Relaxed point defects in LiAuPbIn3 (Cmcm)

Each is one defect in a periodic cell, named by the atoms that it adds and removes. Nearby atoms may have rearranged, and its site needn't be the most stable one. Unless it was free, the lattice is the bulk crystal's, which may come from another functional.

One interstitial H atom (Au6HIn18Li6Pb6), relaxed in r2SCAN with the lattice free:
37
Lattice="-0.0407 -0.0211 7.9757 6.5607 -8.1006 -0.0087 0.4553 16.5531 -0.0447" pbc="T T T"
Pb 4.843 0.078 0.008
Pb 2.21 8.267 0.134
In 0.083 2.934 0.241
In 4.623 3.133 0.232
In 2.577 11.291 0.214
Pb 0.113 -0.126 0.328
Li 2.105 -2.461 1.841
Li 6.533 -2.343 1.767
In 2.484 1.024 1.83
Au 4.343 -4.426 1.869
Au 2.329 3.845 1.873
Au 6.833 3.966 1.851
Li 4.452 5.94 1.903
In 4.693 9.269 1.899
In 6.751 1.089 2.352
In 0.09 3.048 3.438
In 4.615 3.185 3.502
In 2.526 11.372 3.456
Pb 0.093 0.045 3.949
Pb 4.252 0.151 4.148
Pb 2.637 8.334 4.105
In 4.329 -2.928 4.243
In 2.274 5.304 4.24
In 6.809 5.468 4.242
H 5.68 8.882 5.44
In 0.186 7.282 5.737
Li 4.983 10.741 5.668
Li 2.367 2.492 5.781
Au 2.538 12.784 5.829
Au 6.589 -3.694 5.858
Au 4.557 4.651 5.855
Li 0.37 10.676 5.873
In 2.176 -0.902 6.21
In 4.603 7.477 6.377
In 6.84 5.36 7.449
In 4.323 -2.992 7.468
In 2.247 5.214 7.465
